Relaxed crystal structures

CoS (F-43m), relaxed in PBEsol:
{"group": "F-43m", "cell": {"a": 4.888}, "sites": [["Co", "4a", 0, 0, 0], ["S", "4c", 0.25, 0.25, 0.25]]}
